Relaxed structures from a DFT study of interstitial N inside the layer in free-standing monolayer MoSi2N4

They can include metastable forms and reference structures, such as a clean host or a free molecule. Learned potentials proposed many of the starting structures, and made any amorphous part.

A slab (Mo36N145Si72, charge +1), relaxed in r2SCAN+rVV10:
253
Lattice="17.3378 0 0 -8.6689 15.015 0 0 0 23" pbc="T T F"
N 4.35 0.829 7.929
N 7.238 0.832 7.947
N 2.897 3.34 7.943
N 5.789 3.336 7.944
N 1.449 5.848 7.941
N 4.339 5.842 7.945
N 7.23 5.839 7.949
N 2.891 8.346 7.945
N 5.781 8.342 7.946
N 8.673 8.338 7.949
N -4.325 10.834 7.947
N 4.333 10.843 7.945
N 7.224 10.84 7.946
N 10.119 10.838 7.945
N -5.766 13.338 7.929
N -2.878 13.341 7.947
N 5.775 13.341 7.942
N 8.671 13.34 7.944
N 1.45 0.832 7.96
N 10.128 0.835 7.962
N 13.019 0.836 7.982
N 15.903 0.832 7.982
N 0.008 3.33 7.982
N 8.68 3.336 7.954
N 11.571 3.335 7.97
N 14.461 3.33 7.992
N -1.438 5.826 7.982
N 10.121 5.836 7.956
N 13.012 5.83 7.97
N -2.882 8.33 7.962
N 0.003 8.337 7.959
N 11.565 8.334 7.954
N -1.438 10.838 7.953
N 1.448 10.844 7.952
N 0.01 13.345 7.953
N 2.896 13.348 7.959
Si 2.908 1.665 8.415
Si 5.793 1.666 8.428
Si 8.68 1.668 8.443
Si 1.456 4.181 8.424
Si 4.346 4.175 8.433
Si 7.233 4.171 8.439
Si 10.122 4.17 8.449
Si 0.006 6.673 8.45
Si 2.896 6.68 8.433
Si 5.785 6.674 8.437
Si 8.674 6.671 8.441
Si 11.564 6.668 8.449
Si -4.328 9.168 8.443
Si -1.441 9.172 8.448
Si 1.448 9.177 8.442
Si 4.337 9.176 8.436
Si 7.227 9.171 8.437
Si 10.119 9.169 8.439
Si -5.77 11.669 8.429
Si -2.882 11.673 8.439
Si 0.004 11.677 8.443
Si 2.892 11.677 8.442
Si 5.778 11.671 8.434
Si 8.672 11.668 8.434
Si -7.212 14.168 8.416
Si -4.323 14.175 8.428
Si -1.436 14.179 8.439
Si 1.451 14.181 8.448
Si 7.222 14.168 8.425
Si 0.012 1.663 8.477
Si 11.568 1.669 8.46
Si 14.461 1.664 8.474
Si -1.434 4.164 8.474
Si 13.011 4.167 8.467
Si -2.885 6.666 8.46
Si 4.338 14.177 8.451
N 0.02 1.658 10.224
N 2.938 1.661 10.15
N 5.799 1.667 10.167
N 8.68 1.669 10.18
N 11.57 1.672 10.198
N 14.468 1.663 10.223
N -1.43 4.159 10.223
N 1.457 4.232 10.163
N 4.351 4.181 10.17
N 7.235 4.173 10.176
N 10.123 4.17 10.187
N 13.016 4.164 10.207
N -2.886 6.663 10.198
N 0 6.677 10.192
N 2.896 6.692 10.171
N 5.786 6.677 10.174
N 8.674 6.671 10.179
N 11.564 6.667 10.187
N -4.329 9.167 10.181
N -1.444 9.173 10.185
N 1.444 9.179 10.18
N 4.333 9.178 10.174
N 7.225 9.17 10.174
N 10.118 9.167 10.176
N -5.768 11.663 10.167
N -2.885 11.674 10.176
N 0.001 11.678 10.18
N 2.887 11.679 10.18
N 5.767 11.665 10.172
N 8.669 11.66 10.171
N -7.194 14.144 10.152
N 7.179 14.142 10.165
N -4.328 14.177 10.167
N -1.438 14.18 10.176
N 1.448 14.182 10.185
N 4.332 14.181 10.192
Mo 5.787 -0.001 11.414
Mo 8.671 0.001 11.425
Mo 11.556 0 11.435
Mo 4.367 2.505 11.409
Mo 7.235 2.504 11.419
Mo 10.117 2.504 11.432
Mo 1.55 2.567 11.359
Mo 0.008 5.027 11.443
Mo 2.913 5.039 11.418
Mo 5.791 5.01 11.417
Mo 8.674 5.006 11.425
Mo 11.562 5.004 11.437
Mo -4.334 7.505 11.432
Mo -1.445 7.511 11.434
Mo 1.448 7.518 11.427
Mo 4.341 7.516 11.419
Mo 7.228 7.506 11.421
Mo 10.116 7.504 11.425
Mo -5.775 10.001 11.419
Mo -2.889 10.009 11.425
Mo 0 10.012 11.426
Mo 2.888 10.012 11.424
Mo 5.776 10.001 11.419
Mo 8.67 9.999 11.418
Mo -7.209 12.485 11.41
Mo -4.33 12.507 11.415
Mo -1.444 12.512 11.422
Mo 1.443 12.513 11.426
Mo 4.328 12.506 11.428
Mo 7.207 12.477 11.42
Mo 8.665 14.895 11.362
Mo -5.769 15.01 11.411
Mo 5.766 14.998 11.444
Mo -1.445 2.504 11.495
Mo 13.007 2.5 11.458
Mo -2.886 5.005 11.458
N 2.922 1.676 12.644
N -7.214 14.151 12.645
N 5.79 1.669 12.659
N 8.669 1.67 12.67
N 11.553 1.669 12.683
N 14.431 1.668 12.728
N -1.453 4.187 12.728
N 1.496 4.245 12.669
N 4.347 4.177 12.657
N 7.227 4.173 12.665
N 10.112 4.173 12.676
N 13 4.174 12.693
N -2.892 6.679 12.683
N 0.001 6.685 12.68
N 2.901 6.692 12.666
N 5.783 6.676 12.664
N 8.669 6.674 12.668
N 11.557 6.675 12.676
N -4.335 9.176 12.67
N -1.446 9.18 12.673
N 1.445 9.181 12.671
N 4.334 9.177 12.667
N 7.224 9.172 12.664
N 10.114 9.173 12.666
N -5.774 11.669 12.66
N -2.891 11.68 12.665
N -0.002 11.68 12.67
N 2.886 11.677 12.671
N 5.77 11.661 12.667
N 8.67 11.665 12.658
N 7.187 14.102 12.672
N -4.332 14.18 12.655
N -1.446 14.182 12.665
N 1.441 14.181 12.673
N 4.325 14.175 12.681
N -0.308 1.105 12.843
N 0.339 2.221 12.838
Si 2.883 1.678 14.392
Si 5.773 1.673 14.397
Si 8.656 1.672 14.407
Si 11.536 1.672 14.421
Si 1.424 4.188 14.433
Si 4.327 4.177 14.394
Si 7.216 4.175 14.402
Si 10.101 4.177 14.413
Si 12.985 4.182 14.432
Si -2.904 6.692 14.421
Si -0.009 6.691 14.421
Si 2.886 6.683 14.405
Si 5.775 6.677 14.401
Si 8.662 6.678 14.405
Si 11.548 6.682 14.413
Si -4.344 9.186 14.407
Si -1.453 9.187 14.411
Si 1.44 9.184 14.408
Si 4.33 9.179 14.404
Si 7.219 9.178 14.401
Si 10.106 9.182 14.403
Si -5.786 11.682 14.397
Si -2.897 11.685 14.403
Si -0.008 11.683 14.407
Si 2.88 11.679 14.409
Si 5.769 11.676 14.406
Si 8.66 11.682 14.396
Si -7.236 14.182 14.393
Si -4.341 14.185 14.392
Si -1.454 14.185 14.403
Si 1.431 14.183 14.411
Si 4.314 14.179 14.422
Si 7.198 14.19 14.437
Si 14.416 1.673 14.489
Si -1.466 4.197 14.488
Si -0.047 1.694 14.622
N 1.435 0.84 14.907
N 4.322 0.84 14.878
N 7.211 0.837 14.893
N 10.095 0.835 14.902
N 12.968 0.83 14.922
N 2.874 3.342 14.886
N 5.768 3.34 14.888
N 8.657 3.34 14.898
N 11.542 3.341 14.91
N 14.423 3.351 14.945
N 4.327 5.842 14.889
N 7.217 5.842 14.893
N 10.105 5.845 14.901
N -1.459 5.872 14.922
N 1.438 5.857 14.903
N 12.992 5.852 14.91
N 2.884 8.348 14.896
N 5.774 8.345 14.892
N 8.663 8.347 14.894
N -2.9 8.358 14.902
N -0.007 8.356 14.901
N 11.55 8.351 14.898
N 1.436 10.849 14.898
N 4.326 10.845 14.897
N 7.218 10.849 14.89
N -4.343 10.854 14.893
N -1.454 10.854 14.897
N 10.106 10.853 14.889
N 2.873 13.345 14.902
N 5.76 13.343 14.904
N -5.79 13.355 14.878
N -2.901 13.354 14.89
N -0.012 13.35 14.897
N 8.657 13.358 14.887
N 15.824 0.834 15.071
N -0.035 3.395 15.068

A slab (Mo36N145Si72, charge +1), relaxed in r2SCAN+rVV10:
253
Lattice="17.3378 0 0 -8.6689 15.015 0 0 0 23" pbc="T T F"
N 1.554 0.771 7.833
N 15.784 0.772 7.834
Si 0 1.529 8.127
N 4.353 0.822 8.169
N 7.228 0.828 8.169
N 10.11 0.829 8.169
N 12.985 0.821 8.169
N 0 3.263 8.165
N 2.888 3.326 8.168
N 5.778 3.332 8.172
N 8.669 3.334 8.169
N 11.56 3.332 8.172
N 14.45 3.326 8.168
N -1.437 5.802 8.202
N 1.437 5.802 8.201
N 4.331 5.83 8.176
N 7.223 5.836 8.168
N 10.116 5.836 8.168
N 13.008 5.83 8.176
N -2.882 8.321 8.175
N 0 8.316 8.183
N 2.883 8.321 8.175
N 5.777 8.334 8.167
N 8.669 8.338 8.162
N 11.562 8.334 8.168
N -4.324 10.826 8.166
N -1.44 10.826 8.17
N 1.441 10.826 8.17
N 4.325 10.826 8.166
N 7.223 10.841 8.16
N 10.116 10.841 8.16
N -5.752 13.32 8.154
N -2.877 13.332 8.164
N 0 13.335 8.167
N 2.878 13.332 8.164
N 5.753 13.32 8.154
N 8.669 13.356 8.151
Si 2.887 1.645 8.6
Si 14.451 1.645 8.6
Si -5.767 11.658 8.65
Si 5.768 11.658 8.649
Si 8.669 11.677 8.641
Si -7.192 14.178 8.579
Si -4.315 14.168 8.648
Si 4.316 14.168 8.648
Si 7.193 14.178 8.579
Si 5.787 1.664 8.66
Si 8.669 1.666 8.659
Si 11.551 1.664 8.66
Si -1.446 4.131 8.693
Si 1.446 4.131 8.693
Si 4.334 4.163 8.665
Si 7.224 4.168 8.659
Si 10.114 4.168 8.659
Si 13.004 4.163 8.665
Si -2.884 6.655 8.672
Si 0 6.651 8.685
Si 2.884 6.655 8.672
Si 5.778 6.667 8.66
Si 8.669 6.669 8.656
Si 11.561 6.667 8.66
Si -4.327 9.16 8.659
Si -1.441 9.16 8.667
Si 1.442 9.16 8.667
Si 4.328 9.159 8.659
Si 7.224 9.169 8.651
Si 10.115 9.169 8.651
Si -2.881 11.664 8.656
Si 0 11.667 8.66
Si 2.882 11.664 8.656
Si -1.439 14.174 8.657
Si 1.439 14.174 8.657
N 0.001 1.016 9.759
N 2.838 1.659 10.368
N 5.783 1.671 10.395
N 8.669 1.671 10.396
N 11.556 1.671 10.395
N 14.5 1.659 10.368
N -1.442 4.176 10.435
N 1.442 4.175 10.435
N 4.328 4.174 10.402
N 7.224 4.172 10.396
N 10.115 4.172 10.396
N 13.01 4.174 10.402
N -2.887 6.677 10.409
N 0 6.674 10.423
N 2.888 6.677 10.409
N 5.778 6.672 10.398
N 8.669 6.673 10.393
N 11.56 6.673 10.398
N -4.331 9.172 10.396
N -1.443 9.173 10.404
N 1.444 9.173 10.404
N 4.332 9.172 10.396
N 7.225 9.175 10.388
N 10.114 9.175 10.388
N -5.767 11.668 10.388
N -2.884 11.675 10.393
N 0 11.676 10.397
N 2.885 11.675 10.393
N 5.768 11.667 10.388
N 8.669 11.686 10.378
N -7.151 14.153 10.359
N -4.32 14.18 10.388
N -1.441 14.181 10.394
N 1.441 14.181 10.394
N 4.32 14.18 10.388
N 7.152 14.153 10.359
N 0 1.895 10.668
Mo 0.001 0.035 11.589
Mo 5.787 0.003 11.636
Mo 8.669 0.002 11.639
Mo 11.551 0.003 11.636
Mo 4.333 2.499 11.632
Mo 7.225 2.505 11.64
Mo 10.113 2.505 11.64
Mo 13.005 2.499 11.632
Mo 5.781 5.006 11.642
Mo 8.669 5.007 11.639
Mo 11.558 5.006 11.642
Mo -4.336 7.511 11.646
Mo 4.337 7.511 11.646
Mo 7.226 7.509 11.637
Mo 10.113 7.509 11.637
Mo -5.778 10.007 11.634
Mo -2.888 10.012 11.643
Mo 0 10.013 11.647
Mo 2.889 10.012 11.643
Mo 5.779 10.006 11.634
Mo 8.669 10.015 11.628
Mo -7.206 12.512 11.613
Mo -4.326 12.511 11.634
Mo -1.443 12.513 11.64
Mo 1.443 12.513 11.639
Mo 4.327 12.511 11.634
Mo 7.206 12.512 11.613
Mo -5.763 15.013 11.619
Mo 5.764 15.013 11.619
Mo -2.897 5.025 11.66
Mo 0 5.028 11.681
Mo 2.898 5.025 11.66
Mo -1.446 7.516 11.658
Mo 1.446 7.516 11.658
Mo 1.487 2.564 11.755
Mo 15.851 2.564 11.754
N -7.223 14.189 12.842
N 7.224 14.189 12.842
N 2.919 1.654 12.905
N 5.78 1.67 12.881
N 8.669 1.671 12.883
N 11.559 1.67 12.881
N 14.42 1.654 12.905
N -1.458 4.228 12.943
N 1.459 4.228 12.943
N 4.341 4.169 12.889
N 7.225 4.173 12.885
N 10.113 4.173 12.885
N 12.998 4.169 12.889
N -2.896 6.688 12.901
N 0 6.694 12.915
N 2.897 6.688 12.901
N 5.784 6.676 12.885
N 8.669 6.676 12.882
N 11.555 6.676 12.885
N -4.338 9.181 12.885
N -1.446 9.185 12.894
N 1.447 9.185 12.894
N 4.338 9.181 12.885
N 7.228 9.181 12.877
N 10.11 9.181 12.877
N -5.781 11.681 12.867
N -2.889 11.681 12.883
N 0 11.683 12.887
N 2.889 11.681 12.883
N 5.782 11.681 12.867
N 8.669 11.697 12.857
N -4.328 14.184 12.874
N -1.443 14.183 12.883
N 1.444 14.183 12.883
N 4.329 14.184 12.874
N 0 1.689 12.972
Si 2.9 1.671 14.646
Si 5.784 1.673 14.621
Si 8.669 1.673 14.62
Si 11.555 1.673 14.621
Si 14.439 1.671 14.646
Si 4.34 4.176 14.628
Si 7.226 4.175 14.622
Si 10.112 4.175 14.622
Si 12.999 4.176 14.628
Si -2.892 6.687 14.64
Si 2.893 6.687 14.64
Si 5.783 6.678 14.623
Si 8.669 6.677 14.62
Si 11.556 6.678 14.623
Si -4.338 9.184 14.622
Si -1.446 9.188 14.632
Si 1.447 9.188 14.632
Si 4.339 9.184 14.622
Si 7.227 9.18 14.614
Si 10.112 9.18 14.614
Si -5.782 11.683 14.607
Si -2.89 11.685 14.62
Si 0 11.686 14.624
Si 2.891 11.685 14.62
Si 5.782 11.683 14.607
Si 8.669 11.686 14.597
Si -7.223 14.193 14.602
Si -4.329 14.188 14.613
Si -1.443 14.186 14.62
Si 1.444 14.186 14.62
Si 4.33 14.188 14.613
Si 7.224 14.193 14.601
Si 0 1.679 14.695
Si -1.449 4.192 14.679
Si 1.45 4.192 14.679
Si 0 6.692 14.654
N 1.455 0.832 15.135
N 4.344 0.834 15.121
N 7.226 0.839 15.109
N 10.113 0.839 15.109
N 12.995 0.834 15.121
N 15.884 0.832 15.135
N 2.896 3.34 15.133
N 5.783 3.339 15.113
N 8.669 3.34 15.111
N 11.556 3.339 15.113
N 14.443 3.34 15.133
N 4.338 5.844 15.117
N 7.226 5.843 15.112
N 10.113 5.843 15.112
N 13.001 5.844 15.117
N 5.783 8.349 15.109
N 8.669 8.347 15.107
N 11.555 8.349 15.108
N -2.894 8.356 15.121
N 0 8.362 15.129
N 2.894 8.356 15.121
N -4.34 10.855 15.104
N -1.447 10.856 15.116
N 1.447 10.856 15.116
N 4.341 10.855 15.104
N 7.229 10.854 15.093
N 10.11 10.854 15.093
N -5.784 13.355 15.081
N -2.891 13.353 15.107
N 0 13.354 15.112
N 2.891 13.353 15.107
N 5.785 13.355 15.081
N 8.669 13.359 15.077
N 0 3.355 15.167
N -1.447 5.863 15.153
N 1.448 5.863 15.153

A slab (Mo36N145Si72, charge +1, net moment 2 μB), relaxed in r2SCAN+rVV10:
253
Lattice="17.3378 0 0 -8.6689 15.015 0 0 0 23" pbc="T T F"
N 1.555 0.799 7.83
N 15.782 0.799 7.83
Si 0 1.619 7.972
N 0 3.342 8.058
N 4.354 0.829 8.183
N 7.228 0.833 8.184
N 10.11 0.833 8.184
N 12.984 0.829 8.183
N 2.893 3.341 8.163
N 5.781 3.337 8.182
N 8.669 3.337 8.181
N 11.557 3.337 8.182
N 14.445 3.341 8.163
N -1.443 5.828 8.198
N 1.443 5.828 8.198
N 4.335 5.84 8.183
N 7.224 5.841 8.18
N 10.114 5.841 8.18
N 13.003 5.84 8.183
N -2.888 8.337 8.186
N 0 8.332 8.191
N 2.888 8.337 8.186
N 5.78 8.344 8.183
N 8.669 8.346 8.18
N 11.558 8.344 8.182
N -4.333 10.842 8.186
N -1.444 10.838 8.186
N 1.444 10.838 8.186
N 4.333 10.842 8.186
N 7.225 10.852 8.184
N 10.113 10.852 8.184
N -5.77 13.343 8.189
N -2.885 13.342 8.186
N 0 13.343 8.185
N 2.885 13.342 8.186
N 5.77 13.343 8.19
N 8.669 13.365 8.172
Si 2.895 1.663 8.605
Si 14.443 1.663 8.605
Si -7.215 14.203 8.626
Si 7.215 14.203 8.626
Si 5.789 1.669 8.675
Si 8.669 1.669 8.674
Si 11.549 1.669 8.675
Si -1.449 4.156 8.669
Si 1.449 4.156 8.669
Si 4.339 4.173 8.67
Si 7.226 4.173 8.671
Si 10.112 4.173 8.671
Si 12.999 4.173 8.67
Si -2.89 6.671 8.678
Si 0 6.668 8.686
Si 2.89 6.671 8.678
Si 5.781 6.676 8.672
Si 8.669 6.676 8.67
Si 11.557 6.676 8.672
Si -4.333 9.173 8.674
Si -1.444 9.171 8.678
Si 1.444 9.171 8.678
Si 4.333 9.173 8.675
Si 7.225 9.179 8.671
Si 10.113 9.179 8.671
Si -5.776 11.676 8.676
Si -2.887 11.674 8.676
Si 0 11.675 8.676
Si 2.887 11.674 8.676
Si 5.776 11.676 8.676
Si 8.669 11.688 8.67
Si -4.324 14.177 8.675
Si -1.442 14.179 8.675
Si 1.441 14.179 8.675
Si 4.324 14.177 8.675
N -0.001 1.11 9.583
N 2.837 1.656 10.374
N 5.781 1.669 10.41
N 8.669 1.67 10.411
N 11.556 1.669 10.41
N 14.501 1.656 10.374
N -1.429 4.149 10.414
N 1.429 4.149 10.414
N 4.329 4.17 10.406
N 7.223 4.172 10.408
N 10.114 4.172 10.408
N 13.009 4.17 10.406
N -2.888 6.674 10.414
N 0 6.667 10.422
N 2.888 6.674 10.414
N 5.778 6.674 10.409
N 8.669 6.675 10.407
N 11.559 6.674 10.409
N -4.333 9.175 10.412
N -1.444 9.173 10.415
N 1.444 9.173 10.415
N 4.333 9.175 10.412
N 7.224 9.178 10.408
N 10.113 9.178 10.408
N -5.774 11.675 10.413
N -2.888 11.677 10.413
N 0 11.677 10.413
N 2.888 11.677 10.413
N 5.774 11.675 10.413
N 8.669 11.689 10.407
N -7.197 14.192 10.401
N -4.331 14.182 10.414
N -1.444 14.181 10.412
N 1.444 14.181 10.412
N 4.331 14.182 10.414
N 7.197 14.192 10.401
N 0 1.71 10.666
Mo 4.33 2.497 11.64
Mo 13.008 2.497 11.641
Mo -7.213 12.511 11.649
Mo 7.213 12.511 11.649
Mo 2.894 0 11.653
Mo 5.782 0.002 11.655
Mo 8.669 0.001 11.655
Mo 11.556 0.002 11.655
Mo 14.444 0 11.653
Mo 1.477 2.529 11.734
Mo 7.224 2.505 11.653
Mo 10.114 2.505 11.653
Mo 15.861 2.529 11.735
Mo -2.89 5.01 11.655
Mo 0 5.005 11.669
Mo 2.89 5.01 11.655
Mo 5.778 5.004 11.651
Mo 8.669 5.006 11.651
Mo 11.56 5.004 11.651
Mo -4.335 7.507 11.655
Mo -1.445 7.508 11.661
Mo 1.445 7.508 11.661
Mo 4.335 7.507 11.655
Mo 7.225 7.508 11.652
Mo 10.113 7.508 11.652
Mo -5.778 10.008 11.654
Mo -2.889 10.009 11.657
Mo 0 10.009 11.658
Mo 2.889 10.009 11.657
Mo 5.778 10.008 11.655
Mo 8.669 10.013 11.651
Mo -4.331 12.511 11.657
Mo -1.444 12.512 11.656
Mo 1.444 12.512 11.656
Mo 4.331 12.511 11.657
Mo 8.669 14.981 11.738
N 2.91 1.663 12.919
N 5.776 1.671 12.894
N 8.669 1.671 12.896
N 11.562 1.671 12.894
N 14.428 1.663 12.919
N -1.456 4.196 12.931
N 1.456 4.196 12.931
N 4.334 4.166 12.893
N 7.223 4.173 12.896
N 10.115 4.173 12.896
N 13.004 4.166 12.893
N -2.892 6.674 12.902
N 0 6.675 12.909
N 2.892 6.674 12.902
N 5.78 6.672 12.896
N 8.669 6.674 12.896
N 11.557 6.672 12.896
N -4.335 9.175 12.899
N -1.445 9.176 12.903
N 1.445 9.176 12.903
N 4.335 9.175 12.899
N 7.226 9.177 12.896
N 10.112 9.177 12.896
N -5.778 11.677 12.898
N -2.888 11.678 12.901
N 0 11.679 12.901
N 2.888 11.678 12.901
N 5.778 11.677 12.898
N 8.669 11.683 12.892
N -7.209 14.164 12.92
N -4.332 14.182 12.9
N -1.444 14.182 12.899
N 1.444 14.182 12.899
N 4.332 14.182 12.9
N 7.209 14.164 12.92
N 0 1.677 12.983
Si 5.782 1.669 14.634
Si 8.669 1.671 14.633
Si 11.556 1.669 14.634
Si 4.337 4.171 14.633
Si 7.225 4.172 14.633
Si 10.113 4.172 14.633
Si 13.001 4.171 14.633
Si -2.891 6.677 14.641
Si 0 6.68 14.649
Si 2.891 6.677 14.641
Si 5.781 6.673 14.634
Si 8.669 6.674 14.634
Si 11.557 6.673 14.634
Si -4.335 9.176 14.636
Si -1.445 9.178 14.64
Si 1.445 9.178 14.64
Si 4.335 9.176 14.636
Si 7.225 9.175 14.634
Si 10.113 9.175 14.633
Si -5.777 11.676 14.637
Si -2.888 11.678 14.638
Si 0 11.679 14.638
Si 2.888 11.678 14.638
Si 5.777 11.676 14.637
Si 8.669 11.677 14.633
Si -4.329 14.18 14.64
Si -1.443 14.181 14.636
Si 1.443 14.181 14.636
Si 4.329 14.179 14.64
Si 0 1.672 14.708
Si 2.897 1.666 14.662
Si 14.44 1.666 14.662
Si -1.447 4.18 14.672
Si 1.447 4.18 14.672
Si -7.217 14.177 14.666
Si 7.217 14.177 14.666
N 4.342 0.831 15.135
N 7.225 0.836 15.122
N 10.113 0.836 15.122
N 12.995 0.831 15.135
N 2.894 3.337 15.138
N 5.78 3.337 15.121
N 8.669 3.338 15.123
N 11.558 3.337 15.122
N 14.444 3.337 15.138
N -1.446 5.849 15.144
N 1.446 5.849 15.144
N 4.336 5.838 15.122
N 7.225 5.84 15.124
N 10.113 5.84 15.123
N 13.002 5.838 15.122
N -2.891 8.344 15.128
N 0 8.347 15.132
N 2.891 8.344 15.128
N 5.78 8.342 15.123
N 8.669 8.342 15.124
N 11.557 8.342 15.123
N -4.334 10.844 15.125
N -1.445 10.845 15.129
N 1.445 10.845 15.129
N 4.334 10.844 15.125
N 7.225 10.845 15.121
N 10.113 10.845 15.121
N -5.772 13.343 15.135
N -2.887 13.346 15.126
N 0 13.348 15.127
N 2.887 13.346 15.126
N 5.772 13.343 15.135
N 8.669 13.345 15.135
N 1.454 0.83 15.162
N 15.884 0.83 15.162
N 0 3.349 15.17
